Relaxed structures from a DFT study of these cases:
- (cyclopentadienyl)trimethoxohafnium adsorbed on a full inhibitor layer of (dimethylamino)trimethylsilane (bound by SiMe3(NMe2) → SiC5H14N* + ½ H2; 1.9 per nm²) on bare Ru(0001)
- the reaction HfCp(OMe)3 → Hf(C5H5)(OMe)2* + OMe* (HfCp(OMe)3 = (cyclopentadienyl)trimethoxohafnium) at a full inhibitor layer of (dimethylamino)trimethylsilane (bound by SiMe3(NMe2) → SiC5H14N* + ½ H2; 1.9 per nm²) on bare Ru(0001)
- the reaction HfCp(OMe)3 → C8H13HfO3* + H* (by C-H scission; HfCp(OMe)3 = (cyclopentadienyl)trimethoxohafnium) at a full inhibitor layer of (dimethylamino)trimethylsilane (bound by SiMe3(NMe2) → SiC5H14N* + ½ H2; 1.9 per nm²) on bare Ru(0001)
- the reaction [C5H14NSi]* + HfCp(OMe)3 → OMe* + [C5H14NSi]Hf(C5H5)(OMe)2* (HfCp(OMe)3 = (cyclopentadienyl)trimethoxohafnium) at a full inhibitor layer of (dimethylamino)trimethylsilane (bound by SiMe3(NMe2) → SiC5H14N* + ½ H2; 1.9 per nm²) on bare Ru(0001)
- (cyclopentadienyl)trimethoxohafnium adsorbed on a full inhibitor layer of (dimethylamino)trimethylsilane (bound by SiMe3(NMe2) → SiC5H14N* + ½ H2; 1.9 per nm²), less one molecule per cell, on bare Ru(0001)
- the reaction HfCp(OMe)3 → C8H13HfO3* + H* (by C-H scission; HfCp(OMe)3 = (cyclopentadienyl)trimethoxohafnium) at a full inhibitor layer of (dimethylamino)trimethylsilane (bound by SiMe3(NMe2) → SiC5H14N* + ½ H2; 1.9 per nm²), less one molecule per cell, on bare Ru(0001)

They can include metastable forms and reference structures, such as a clean host or a free molecule. Learned potentials proposed many of the starting structures, and made any amorphous part.

A slab (C23H56HfN3O3Ru100Si3), relaxed in r2SCAN+rVV10 with the first 50 atoms held:
189
Lattice="13.485 0 0 -6.7425 11.6784 0 0 0 30" pbc="T T F"
Ru 0 1.557 6
Ru 2.697 1.557 6
Ru 5.394 1.557 6
Ru 8.091 1.557 6
Ru 10.788 1.557 6
Ru -1.349 3.893 6
Ru 1.348 3.893 6
Ru 4.045 3.893 6
Ru 6.742 3.893 6
Ru 9.439 3.893 6
Ru -2.697 6.229 6
Ru 0 6.229 6
Ru 2.697 6.229 6
Ru 5.394 6.229 6
Ru 8.091 6.229 6
Ru -4.046 8.564 6
Ru -1.349 8.564 6
Ru 1.348 8.564 6
Ru 4.045 8.564 6
Ru 6.742 8.564 6
Ru -5.394 10.9 6
Ru -2.697 10.9 6
Ru 0 10.9 6
Ru 2.697 10.9 6
Ru 5.394 10.9 6
Ru 1.348 0.779 8.126
Ru 4.045 0.779 8.126
Ru 6.742 0.779 8.126
Ru 9.439 0.779 8.126
Ru 12.136 0.779 8.126
Ru 0 3.114 8.126
Ru 2.697 3.114 8.126
Ru 5.394 3.114 8.126
Ru 8.091 3.114 8.126
Ru 10.788 3.114 8.126
Ru -1.349 5.45 8.126
Ru 1.348 5.45 8.126
Ru 4.045 5.45 8.126
Ru 6.742 5.45 8.126
Ru 9.439 5.45 8.126
Ru -2.697 7.786 8.126
Ru 0 7.786 8.126
Ru 2.697 7.786 8.126
Ru 5.394 7.786 8.126
Ru 8.091 7.786 8.126
Ru -4.046 10.121 8.126
Ru -1.349 10.121 8.126
Ru 1.348 10.121 8.126
Ru 4.045 10.121 8.126
Ru 6.742 10.121 8.126
Ru 5.397 1.566 10.25
Ru 8.085 1.561 10.247
Ru 1.344 3.883 10.239
Ru 4.045 3.897 10.242
Ru 9.438 3.884 10.247
Ru -2.679 6.213 10.229
Ru 0.001 6.221 10.243
Ru 2.692 6.232 10.247
Ru -1.341 8.568 10.245
Ru 4.036 8.566 10.243
Ru -5.382 10.894 10.202
Ru -2.691 10.899 10.236
Ru 0.007 10.893 10.25
Ru 2.685 1.543 10.26
Ru 0.01 1.555 10.254
Ru 10.786 1.557 10.251
Ru -1.333 3.9 10.255
Ru 6.735 3.901 10.251
Ru 5.402 6.22 10.263
Ru 8.069 6.223 10.279
Ru -4.059 8.56 10.254
Ru 1.346 8.58 10.262
Ru 6.74 8.56 10.276
Ru 2.691 10.893 10.253
Ru 5.394 10.907 10.259
Ru 4.062 0.805 12.283
Ru 6.723 0.818 12.268
Ru 9.467 0.806 12.277
Ru 12.091 0.769 12.286
Ru 2.727 3.12 12.291
Ru 5.372 3.081 12.283
Ru 8.093 3.09 12.283
Ru 10.766 3.09 12.282
Ru 1.399 5.44 12.305
Ru 9.453 5.441 12.286
Ru 3.987 5.454 12.273
Ru -2.702 7.808 12.275
Ru 0.022 7.813 12.31
Ru 2.696 7.774 12.276
Ru 5.357 7.788 12.312
Ru -4.014 10.099 12.326
Ru -1.373 10.139 12.348
Ru 4.059 10.14 12.282
Ru 6.729 10.122 12.322
Ru -0.009 3.126 12.383
Ru 6.71 5.41 12.407
Ru -1.424 5.459 12.422
Ru 8.068 7.768 12.384
Ru 1.357 10.167 12.397
Ru 1.343 0.813 12.485
H -0.015 6.131 13.281
C -5.273 10.866 13.714
H 9.735 5.809 14.028
C -2.596 6.029 14.114
H -2.604 7.19 14.143
H 7.142 10.429 14.058
H 4.534 7.825 14.251
H 0.817 7.628 14.547
C -1.604 10.335 14.484
H 9.035 0.771 14.589
N -0.054 3.049 14.604
C 8.097 7.78 14.553
H 7.258 0.788 14.705
Si 1.091 1.62 14.681
H 11.782 1.725 14.692
H 7.674 3.424 14.685
H 11.355 3.452 14.723
H 5.251 3.577 14.736
H 4.437 5.157 14.709
N 6.565 5.228 14.719
N 1.389 10.526 14.694
H -4.754 10.747 14.677
H -2.446 9.709 14.819
H 3.489 10.396 14.8
H -1.855 11.369 14.762
H 8.011 8.818 14.887
H 3.144 3.055 14.955
H 1.413 4.525 14.965
H 9.05 7.431 14.96
H 2.64 8.854 15.003
C 8.165 0.274 15.052
C -1.403 2.708 15.07
C 5.292 4.607 15.119
H 8.604 4.843 15.21
H -0.253 5.066 15.187
C 5.073 7.785 15.223
C 2.608 9.913 15.246
C 0.427 4.232 15.332
C 7.629 4.362 15.263
O -2.373 5.664 15.441
Si 6.712 6.916 15.356
H -0.703 7.383 15.412
C 0.221 7.959 15.41
Si -0.112 9.78 15.4
H 3.393 1.413 15.52
C 2.673 2.239 15.509
H 5.228 8.823 15.532
H 12.941 0.005 15.818
H 4.35 7.328 15.909
H 8.249 0.403 16.141
C 0.345 0.576 16.093
H -1.433 2.683 16.164
H 5.196 4.561 16.216
H 7.409 4.102 16.306
H 0.78 7.678 16.305
H 2.663 10.039 16.339
H 0.491 4.008 16.407
H 2.503 2.565 16.542
H -5.65 11.553 16.471
H 0.081 1.236 16.927
H 9.96 2.999 16.971
H -4.438 9.078 17.042
C 6.929 6.83 17.231
C -0.198 10.307 17.209
H -0.596 11.315 17.347
Hf -2.313 5.904 17.401
H 7.969 6.703 17.527
O -3.079 7.645 17.581
H 6.596 7.789 17.639
H 1.535 5.801 17.682
H 6.326 6.054 17.712
H -0.871 9.607 17.714
H 0.765 10.244 17.723
C 10.173 3.621 17.828
O -0.467 6.207 17.835
C -3.795 8.803 17.885
H 8.278 4.754 18.092
H -3.11 9.633 18.085
H -1.219 3.069 18.372
C 9.288 4.56 18.406
C 0.75 5.915 18.439
C -2.105 3.657 18.565
H -4.427 8.651 18.766
H 0.7 4.981 19.016
H 1.046 6.723 19.118
C 9.945 5.173 19.5
C -2.25 4.612 19.6
H 9.535 5.948 20.131
H -1.49 4.892 20.314

A slab (C23H56HfN3O3Ru100Si3), relaxed in r2SCAN+rVV10 with the first 50 atoms held:
189
Lattice="13.485 0 0 -6.7425 11.6784 0 0 0 30" pbc="T T F"
Ru 0 1.557 6
Ru 2.697 1.557 6
Ru 5.394 1.557 6
Ru 8.091 1.557 6
Ru 10.788 1.557 6
Ru -1.349 3.893 6
Ru 1.348 3.893 6
Ru 4.045 3.893 6
Ru 6.742 3.893 6
Ru 9.439 3.893 6
Ru -2.697 6.229 6
Ru 0 6.229 6
Ru 2.697 6.229 6
Ru 5.394 6.229 6
Ru 8.091 6.229 6
Ru -4.046 8.564 6
Ru -1.349 8.564 6
Ru 1.348 8.564 6
Ru 4.045 8.564 6
Ru 6.742 8.564 6
Ru -5.394 10.9 6
Ru -2.697 10.9 6
Ru 0 10.9 6
Ru 2.697 10.9 6
Ru 5.394 10.9 6
Ru 1.348 0.779 8.126
Ru 4.045 0.779 8.126
Ru 6.742 0.779 8.126
Ru 9.439 0.779 8.126
Ru 12.136 0.779 8.126
Ru 0 3.114 8.126
Ru 2.697 3.114 8.126
Ru 5.394 3.114 8.126
Ru 8.091 3.114 8.126
Ru 10.788 3.114 8.126
Ru -1.349 5.45 8.126
Ru 1.348 5.45 8.126
Ru 4.045 5.45 8.126
Ru 6.742 5.45 8.126
Ru 9.439 5.45 8.126
Ru -2.697 7.786 8.126
Ru 0 7.786 8.126
Ru 2.697 7.786 8.126
Ru 5.394 7.786 8.126
Ru 8.091 7.786 8.126
Ru -4.046 10.121 8.126
Ru -1.349 10.121 8.126
Ru 1.348 10.121 8.126
Ru 4.045 10.121 8.126
Ru 6.742 10.121 8.126
Ru 5.396 1.577 10.238
Ru 8.097 1.565 10.237
Ru 1.349 3.884 10.239
Ru 4.04 3.896 10.245
Ru -2.676 6.215 10.226
Ru -0.007 6.226 10.244
Ru -1.344 8.572 10.228
Ru 4.039 8.568 10.238
Ru -5.379 10.898 10.2
Ru -2.7 10.892 10.241
Ru 0.013 10.891 10.246
Ru 0.009 1.553 10.255
Ru 2.674 1.554 10.261
Ru 10.787 1.554 10.252
Ru -1.334 3.904 10.252
Ru 6.739 3.898 10.25
Ru 9.436 3.888 10.256
Ru 2.69 6.234 10.261
Ru 5.401 6.221 10.265
Ru 8.071 6.225 10.28
Ru -4.059 8.564 10.257
Ru 1.343 8.578 10.276
Ru 6.739 8.558 10.276
Ru 2.687 10.891 10.259
Ru 5.393 10.905 10.252
Ru 4.069 0.794 12.291
Ru 6.721 0.812 12.275
Ru 9.465 0.797 12.285
Ru 12.091 0.756 12.283
Ru 2.719 3.126 12.291
Ru 5.359 3.125 12.275
Ru 8.105 3.092 12.287
Ru 10.766 3.09 12.281
Ru 1.357 5.449 12.306
Ru 4.008 5.436 12.277
Ru 9.456 5.447 12.284
Ru -2.687 7.823 12.28
Ru -0.006 7.805 12.305
Ru 2.695 7.784 12.304
Ru 5.357 7.789 12.309
Ru -4.012 10.086 12.343
Ru 4.059 10.132 12.281
Ru 6.734 10.124 12.316
Ru -1.349 10.182 12.332
Ru -0.011 3.14 12.368
Ru 6.718 5.404 12.411
Ru -1.401 5.492 12.38
Ru 8.067 7.771 12.385
Ru 1.377 10.132 12.417
Ru 1.339 0.814 12.487
H 1.336 7.01 13.37
C -5.26 10.868 13.728
H 9.783 5.781 14.02
C -1.216 11.615 13.986
H 6.272 0.831 14.107
C -2.557 6.075 14.087
H -2.643 7.232 14.108
H 7.167 10.418 14.064
H 4.524 7.703 14.319
H 4.589 0.393 14.395
H 11.695 1.846 14.627
N -0.087 3.092 14.566
C 8.091 7.766 14.558
Si 0.995 1.612 14.672
H 7.706 3.406 14.743
H 5.282 3.546 14.748
H 11.34 3.59 14.656
H 4.462 5.119 14.749
N 6.588 5.205 14.748
H -4.748 10.773 14.697
H 8.48 0.781 14.765
N 1.319 10.37 14.789
H 3.159 11.402 14.808
H 1.464 4.473 14.918
H 9.045 7.406 14.95
H 8.02 8.803 14.9
C -1.455 2.814 15.011
H -0.165 5.161 14.994
H -0.827 8.135 14.968
H 3.15 2.87 15.107
C 5.323 4.571 15.147
H 2.953 9.097 15.106
C 0.436 4.287 15.241
H 8.635 4.843 15.205
H 1.39 8.284 15.194
C 2.139 11.533 15.19
C 7.665 4.358 15.296
C 5.074 7.739 15.281
Si -0.41 10.561 15.286
O -2.315 5.756 15.421
Si 6.726 6.893 15.391
H 5.22 8.796 15.522
C 1.924 9.195 15.451
H 12.705 0.039 15.642
C 2.534 2.145 15.641
H -2.242 8.985 15.581
C -1.153 8.914 15.661
H 3.152 1.255 15.801
C 0.115 0.555 15.998
H 4.379 7.313 16.014
H -1.505 2.787 16.101
H 5.234 4.509 16.244
H 0.427 4.142 16.332
H 2.184 11.629 16.284
H 7.474 4.133 16.355
H -5.941 11.476 16.385
H 1.931 9.322 16.545
H 2.276 2.55 16.626
H -0.895 8.61 16.677
H 6.622 0.896 16.769
H -0.17 1.185 16.847
C -0.455 11.541 16.893
H 10.069 3.07 17.036
H 1.643 6.24 17.118
H -4.357 9.145 17.168
H -1.491 11.575 17.244
C 7 6.782 17.254
Hf -2.178 5.979 17.369
H 8.046 6.624 17.512
O -0.332 6.45 17.617
H 6.392 6.012 17.741
O -3.137 7.593 17.7
H 6.705 7.742 17.689
H 0.141 11.082 17.687
C 10.381 3.68 17.87
C 0.997 6.314 18.001
C -3.735 8.809 18.006
H -0.953 3.138 18.154
H -2.973 9.573 18.201
H 8.519 4.786 18.379
C -1.814 3.716 18.457
C 9.56 4.589 18.576
H 1.148 5.413 18.611
H 1.318 7.183 18.588
H -4.374 8.719 18.892
C -1.848 4.644 19.525
C 10.338 5.183 19.599
H -1.01 4.916 20.15
H 10.001 5.944 20.286

A slab (C15H42N3Ru100Si3), relaxed in r2SCAN+rVV10 with the first 50 atoms held:
163
Lattice="13.485 0 0 -6.7425 11.6784 0 0 0 25" pbc="T T F"
Ru 0 1.557 6
Ru 2.697 1.557 6
Ru 5.394 1.557 6
Ru 8.091 1.557 6
Ru 10.788 1.557 6
Ru -1.349 3.893 6
Ru 1.348 3.893 6
Ru 4.045 3.893 6
Ru 6.742 3.893 6
Ru 9.439 3.893 6
Ru -2.697 6.229 6
Ru 0 6.229 6
Ru 2.697 6.229 6
Ru 5.394 6.229 6
Ru 8.091 6.229 6
Ru -4.046 8.564 6
Ru -1.349 8.564 6
Ru 1.348 8.564 6
Ru 4.045 8.564 6
Ru 6.742 8.564 6
Ru -5.394 10.9 6
Ru -2.697 10.9 6
Ru 0 10.9 6
Ru 2.697 10.9 6
Ru 5.394 10.9 6
Ru 1.348 0.779 8.126
Ru 4.045 0.779 8.126
Ru 6.742 0.779 8.126
Ru 9.439 0.779 8.126
Ru 12.136 0.779 8.126
Ru 0 3.114 8.126
Ru 2.697 3.114 8.126
Ru 5.394 3.114 8.126
Ru 8.091 3.114 8.126
Ru 10.788 3.114 8.126
Ru -1.349 5.45 8.126
Ru 1.348 5.45 8.126
Ru 4.045 5.45 8.126
Ru 6.742 5.45 8.126
Ru 9.439 5.45 8.126
Ru -2.697 7.786 8.126
Ru 0 7.786 8.126
Ru 2.697 7.786 8.126
Ru 5.394 7.786 8.126
Ru 8.091 7.786 8.126
Ru -4.046 10.121 8.126
Ru -1.349 10.121 8.126
Ru 1.348 10.121 8.126
Ru 4.045 10.121 8.126
Ru 6.742 10.121 8.126
Ru 5.402 1.575 10.244
Ru 8.099 1.561 10.247
Ru 1.35 3.887 10.248
Ru 4.043 3.896 10.247
Ru -2.696 6.226 10.248
Ru -0.002 6.227 10.244
Ru -4.058 8.569 10.239
Ru -1.343 8.562 10.233
Ru 4.039 8.566 10.245
Ru 6.736 8.563 10.25
Ru -5.379 10.904 10.202
Ru -2.697 10.891 10.238
Ru 0.013 10.889 10.248
Ru 0.011 1.555 10.266
Ru 2.675 1.552 10.267
Ru 10.789 1.555 10.256
Ru -1.338 3.892 10.252
Ru 6.738 3.899 10.251
Ru 9.44 3.897 10.265
Ru 2.696 6.233 10.259
Ru 5.399 6.222 10.264
Ru 8.075 6.229 10.256
Ru 1.345 8.571 10.259
Ru 2.688 10.891 10.266
Ru 5.396 10.906 10.254
Ru 4.069 0.793 12.298
Ru 6.723 0.793 12.295
Ru 9.472 0.793 12.296
Ru 12.081 0.771 12.301
Ru 2.727 3.119 12.297
Ru 5.351 3.123 12.282
Ru 8.113 3.09 12.291
Ru 10.774 3.105 12.294
Ru 4.016 5.449 12.288
Ru 9.466 5.445 12.279
Ru -1.37 5.489 12.282
Ru 1.364 5.477 12.289
Ru 8.128 7.743 12.34
Ru -2.678 7.83 12.281
Ru -0.014 7.763 12.288
Ru 2.711 7.776 12.293
Ru 5.368 7.791 12.303
Ru -4.029 10.1 12.336
Ru 4.065 10.126 12.287
Ru 6.741 10.115 12.318
Ru -1.359 10.168 12.332
Ru -0.023 3.173 12.408
Ru 6.737 5.408 12.403
Ru 1.369 10.093 12.41
Ru 1.336 0.814 12.505
C -5.279 10.849 13.752
C -1.188 11.526 14.025
H 7.154 10.325 14.052
H 6.346 0.689 14.165
C 8.64 7.461 14.409
H 4.64 0.324 14.452
Si 0.76 1.698 14.641
H 7.591 3.245 14.587
N -0.033 3.368 14.619
H 9.504 6.794 14.588
H 5.04 7.834 14.56
H 1.784 4.456 14.742
N 6.77 5.197 14.705
N 1.282 10.075 14.746
H 11.451 2.697 14.832
H 5.258 3.726 14.83
H -4.541 8.437 14.806
H -4.85 10.821 14.764
H 8.631 0.431 14.909
H -1.811 4.455 14.909
H 8.787 4.534 14.864
H 0.306 5.433 14.865
H 4.665 5.392 14.894
H -1.203 7.988 14.879
H 1.162 7.96 14.923
H 2.802 8.623 14.925
H 3.205 10.931 14.877
C 7.778 4.199 15.113
C 0.769 4.478 15.15
H 12.117 0.416 15.19
C -1.376 3.49 15.2
C 5.47 4.73 15.223
C 1.777 8.786 15.279
Si -0.438 10.357 15.275
C 2.197 11.12 15.26
H 3.013 2.592 15.358
Si 7.22 6.821 15.38
C 5.68 7.871 15.458
H 5.943 8.922 15.606
C 13.038 0.696 15.711
C -1.317 8.755 15.65
H -2.388 8.968 15.725
C 2.264 1.914 15.776
H 2.749 0.942 15.9
H 6.78 11.45 16.032
H 7.719 3.998 16.192
H 0.826 4.429 16.246
H -1.331 3.439 16.296
H 5.479 4.676 16.323
H 5.051 7.555 16.297
H 1.787 8.793 16.38
H 2.229 11.116 16.358
H -0.716 1.253 16.613
H -0.985 8.355 16.613
H 6.761 0.602 16.832
H 1.976 2.273 16.771
C -0.393 11.273 16.918
C 7.731 6.556 17.175
H 8.695 6.05 17.261
H -1.421 11.369 17.281
H 7.837 7.536 17.649
H 0.171 10.736 17.686
H 6.996 5.995 17.759

A slab (C15H42N3Ru100Si3), relaxed in r2SCAN+rVV10 with the first 50 atoms held:
163
Lattice="13.485 0 0 -6.7425 11.6784 0 0 0 25" pbc="T T F"
Ru 0 1.557 6
Ru 2.697 1.557 6
Ru 5.394 1.557 6
Ru 8.091 1.557 6
Ru 10.788 1.557 6
Ru -1.349 3.893 6
Ru 1.348 3.893 6
Ru 4.045 3.893 6
Ru 6.742 3.893 6
Ru 9.439 3.893 6
Ru -2.697 6.229 6
Ru 0 6.229 6
Ru 2.697 6.229 6
Ru 5.394 6.229 6
Ru 8.091 6.229 6
Ru -4.046 8.564 6
Ru -1.349 8.564 6
Ru 1.348 8.564 6
Ru 4.045 8.564 6
Ru 6.742 8.564 6
Ru -5.394 10.9 6
Ru -2.697 10.9 6
Ru 0 10.9 6
Ru 2.697 10.9 6
Ru 5.394 10.9 6
Ru 1.348 0.779 8.126
Ru 4.045 0.779 8.126
Ru 6.742 0.779 8.126
Ru 9.439 0.779 8.126
Ru 12.136 0.779 8.126
Ru 0 3.114 8.126
Ru 2.697 3.114 8.126
Ru 5.394 3.114 8.126
Ru 8.091 3.114 8.126
Ru 10.788 3.114 8.126
Ru -1.349 5.45 8.126
Ru 1.348 5.45 8.126
Ru 4.045 5.45 8.126
Ru 6.742 5.45 8.126
Ru 9.439 5.45 8.126
Ru -2.697 7.786 8.126
Ru 0 7.786 8.126
Ru 2.697 7.786 8.126
Ru 5.394 7.786 8.126
Ru 8.091 7.786 8.126
Ru -4.046 10.121 8.126
Ru -1.349 10.121 8.126
Ru 1.348 10.121 8.126
Ru 4.045 10.121 8.126
Ru 6.742 10.121 8.126
Ru 2.697 1.566 10.233
Ru -1.351 3.879 10.239
Ru 6.741 3.892 10.241
Ru -2.711 6.229 10.249
Ru 0.011 6.225 10.241
Ru -4.056 8.567 10.238
Ru -1.352 8.566 10.243
Ru -2.687 10.897 10.23
Ru 2.698 10.898 10.248
Ru 5.391 10.892 10.236
Ru 0.014 1.557 10.256
Ru 5.405 1.557 10.26
Ru 8.085 1.557 10.255
Ru 10.777 1.563 10.25
Ru 1.352 3.891 10.255
Ru 4.046 3.893 10.255
Ru 9.44 3.908 10.266
Ru 2.698 6.225 10.251
Ru 5.39 6.232 10.255
Ru 8.101 6.235 10.263
Ru 1.351 8.561 10.258
Ru 4.049 8.561 10.252
Ru 6.739 8.558 10.257
Ru -5.386 10.91 10.268
Ru 0.005 10.9 10.253
Ru 4.033 0.774 12.307
Ru 9.454 0.785 12.288
Ru 12.131 0.769 12.302
Ru 0.011 3.145 12.306
Ru 2.691 3.12 12.301
Ru 5.376 3.142 12.293
Ru 8.093 3.127 12.276
Ru 10.787 3.095 12.284
Ru -1.328 5.449 12.291
Ru 1.386 5.434 12.296
Ru 4.046 5.444 12.311
Ru 6.727 5.447 12.291
Ru -2.658 7.744 12.333
Ru -0.001 7.786 12.3
Ru 2.714 7.782 12.308
Ru 5.386 7.776 12.306
Ru 8.078 7.804 12.289
Ru -4.006 10.098 12.312
Ru 1.384 10.094 12.29
Ru 4.012 10.094 12.295
Ru 6.756 10.114 12.33
Ru -1.367 10.159 12.334
Ru 1.284 0.782 12.369
Ru 6.789 0.78 12.388
Ru 9.403 5.454 12.41
C 0.046 0.117 14.007
C -1.593 6.904 14.034
H 12.391 0.395 14.107
C -2.318 11.008 14.083
H 4.09 0.436 14.185
H -1.258 5.791 14.152
H 6.771 10.678 14.267
H -0.707 7.436 14.439
H -3.188 10.461 14.489
N 6.868 0.783 14.707
H 6.94 2.888 14.725
H 8.889 1.401 14.752
H 9.12 3.436 14.819
H 7.339 5.024 14.847
N 9.391 5.516 14.754
H 0.724 9.21 14.811
H 5.322 2.229 14.944
H -0.698 2.98 14.862
H 10.805 3.943 14.925
H 7.669 6.753 14.936
H 1.918 11.336 14.878
H -4.518 8.739 15.037
C 8.254 0.62 15.188
C 6.375 2.084 15.206
C 9.79 4.184 15.249
H 0.985 3.262 15.281
C 8.025 5.775 15.258
Si -2.938 6.797 15.324
Si -0.908 11.096 15.308
C 0.079 2.74 15.599
Si 0.388 0.906 15.703
C 0.143 9.594 15.654
H 2.803 1.154 15.771
C -3.884 8.324 15.825
H -0.51 8.79 16.003
H 4.1 11.505 15.954
H -3.166 9.09 16.13
C 2.09 0.561 16.347
H 8.305 0.704 16.284
H 11.186 1.535 16.278
H 6.495 2.165 16.294
H 9.734 4.128 16.345
H -4.359 11.193 16.27
H 7.992 5.71 16.356
H 0.83 9.821 16.476
H -0.23 3.14 16.57
H 5.804 9.799 16.603
C 11.327 0.521 16.66
H -4.503 8.098 16.698
N 12.737 0.232 16.838
H -1.51 5.326 16.779
C -2.151 6.199 16.924
C -1.469 11.572 17.042
H 4.67 0.797 17.095
H -1.522 6.999 17.325
C 6.193 10.552 17.309
H 2.16 0.86 17.396
H 7.253 10.352 17.47
H -2.058 10.761 17.477
H 10.797 0.443 17.618
H 6.15 0.028 17.684
H -2.891 5.957 17.692
H 5.676 10.403 18.264

A slab (C23H56HfN3O3Ru100Si3), relaxed in r2SCAN+rVV10 with the first 50 atoms held:
189
Lattice="13.485 0 0 -6.7425 11.6784 0 0 0 30" pbc="T T F"
Ru 0 1.557 6
Ru 2.697 1.557 6
Ru 5.394 1.557 6
Ru 8.091 1.557 6
Ru 10.788 1.557 6
Ru -1.349 3.893 6
Ru 1.348 3.893 6
Ru 4.045 3.893 6
Ru 6.742 3.893 6
Ru 9.439 3.893 6
Ru -2.697 6.229 6
Ru 0 6.229 6
Ru 2.697 6.229 6
Ru 5.394 6.229 6
Ru 8.091 6.229 6
Ru -4.046 8.564 6
Ru -1.349 8.564 6
Ru 1.348 8.564 6
Ru 4.045 8.564 6
Ru 6.742 8.564 6
Ru -5.394 10.9 6
Ru -2.697 10.9 6
Ru 0 10.9 6
Ru 2.697 10.9 6
Ru 5.394 10.9 6
Ru 1.348 0.779 8.126
Ru 4.045 0.779 8.126
Ru 6.742 0.779 8.126
Ru 9.439 0.779 8.126
Ru 12.136 0.779 8.126
Ru 0 3.114 8.126
Ru 2.697 3.114 8.126
Ru 5.394 3.114 8.126
Ru 8.091 3.114 8.126
Ru 10.788 3.114 8.126
Ru -1.349 5.45 8.126
Ru 1.348 5.45 8.126
Ru 4.045 5.45 8.126
Ru 6.742 5.45 8.126
Ru 9.439 5.45 8.126
Ru -2.697 7.786 8.126
Ru 0 7.786 8.126
Ru 2.697 7.786 8.126
Ru 5.394 7.786 8.126
Ru 8.091 7.786 8.126
Ru -4.046 10.121 8.126
Ru -1.349 10.121 8.126
Ru 1.348 10.121 8.126
Ru 4.045 10.121 8.126
Ru 6.742 10.121 8.126
Ru 0.012 1.566 10.246
Ru 2.692 1.568 10.229
Ru 5.406 1.558 10.246
Ru 10.776 1.56 10.244
Ru 4.052 3.891 10.234
Ru 0.008 6.222 10.241
Ru 2.696 6.233 10.25
Ru -4.055 8.554 10.226
Ru -1.351 8.568 10.242
Ru -2.681 10.89 10.207
Ru 8.087 1.56 10.252
Ru -1.336 3.88 10.253
Ru 1.346 3.895 10.261
Ru 6.738 3.896 10.25
Ru 9.443 3.905 10.27
Ru -2.707 6.226 10.253
Ru 5.392 6.231 10.266
Ru 8.098 6.228 10.261
Ru 1.351 8.566 10.251
Ru 4.05 8.563 10.281
Ru 6.733 8.558 10.271
Ru -5.393 10.907 10.251
Ru 0.006 10.899 10.261
Ru 2.701 10.893 10.254
Ru 5.382 10.886 10.262
Ru 12.107 0.793 12.248
Ru 1.342 0.733 12.306
Ru 4.043 0.759 12.261
Ru 9.428 0.804 12.274
Ru 2.705 3.128 12.293
Ru 5.377 3.137 12.288
Ru 8.108 3.128 12.28
Ru 10.763 3.108 12.273
Ru 1.39 5.448 12.305
Ru 6.743 5.42 12.3
Ru -1.333 5.455 12.286
Ru -2.663 7.742 12.332
Ru -0.001 7.793 12.298
Ru 2.674 7.765 12.302
Ru 8.126 7.795 12.272
Ru -4.024 10.089 12.269
Ru 1.346 10.104 12.283
Ru 6.8 10.13 12.304
Ru -1.366 10.16 12.333
Ru 6.757 0.798 12.374
Ru 0.028 3.067 12.399
Ru 4.022 5.413 12.357
Ru 9.423 5.449 12.418
Ru 5.409 7.762 12.379
Ru 4.025 10.16 12.385
C -1.59 6.991 14.033
H 3.927 0.422 14.108
H -1.288 5.876 14.124
C -2.391 11.024 14.058
C -5.779 11.595 14.266
H -0.685 7.524 14.404
O 3.935 10.075 14.397
H -3.223 10.413 14.435
H 12.014 1.085 14.474
H 11.283 2.692 14.457
H 6.716 11.142 14.474
H 5.206 2.434 14.623
H 7.788 6.933 14.64
O 5.54 7.616 14.595
N 6.682 0.899 14.671
N -0.097 2.648 14.694
H 2.979 2.986 14.729
H -5.042 10.89 14.665
H 8.675 1.545 14.757
H 6.874 2.994 14.783
H 7.363 5.226 14.796
N 9.426 5.639 14.844
H 0.506 9.368 14.801
C 12.066 2.084 14.925
Hf 4.186 6.192 14.926
H 2.441 8.665 14.939
H 7.148 8.842 14.896
H 1.698 11.476 14.898
H 9.14 3.564 15.01
H 1.06 6.364 14.986
C 6.172 2.214 15.091
C 8.044 6.009 15.15
H -4.357 8.891 15.067
H 10.366 0.307 15.152
C 8.043 0.763 15.195
H 1.02 4.324 15.197
H -0.716 4.592 15.166
Si 1.079 1.427 15.32
Si -1.063 11.218 15.325
Si -2.88 6.906 15.374
C 6.24 8.526 15.413
C 3.948 10.982 15.436
C 2.696 2.313 15.549
C 0.06 3.889 15.45
H 10.729 4.13 15.529
C 9.672 4.364 15.531
H 5.63 9.403 15.596
H 3.5 1.593 15.663
C 1.836 6.641 15.683
C 2.536 7.869 15.663
C -0.013 9.738 15.688
O 5.271 4.903 15.908
C -3.777 8.457 15.878
H 4.955 11.099 15.877
H 11.834 1.974 15.996
H -0.645 8.927 16.058
H 6.051 2.258 16.178
H 7.883 6.127 16.233
H -3.048 9.194 16.221
H 3.286 10.639 16.249
H 8.076 0.856 16.294
H 6.512 8.051 16.363
H 2.668 2.898 16.474
H -0.004 3.717 16.536
H 0.723 9.945 16.469
H 9.332 4.408 16.576
C 2.356 5.862 16.745
C 3.457 7.859 16.735
H -4.441 8.244 16.719
H 2.048 4.87 17.03
H -1.503 5.473 16.985
C -2.116 6.371 17.015
H 4.141 8.653 16.986
C 5.098 0.008 17.065
H 13.198 0.319 17.147
C 0.59 0.967 17.088
H 6.718 4.067 17.098
H 4.419 0.852 17.162
C 5.743 4.565 17.173
C 3.341 6.628 17.403
H -1.478 7.186 17.373
H 1.433 0.406 17.507
H -2.14 10.814 17.503
H 5.972 0.212 17.694
H 0.425 1.827 17.744
H 5.051 3.879 17.682
H 5.877 5.446 17.812
H -2.895 6.221 17.769
H 3.914 6.311 18.259
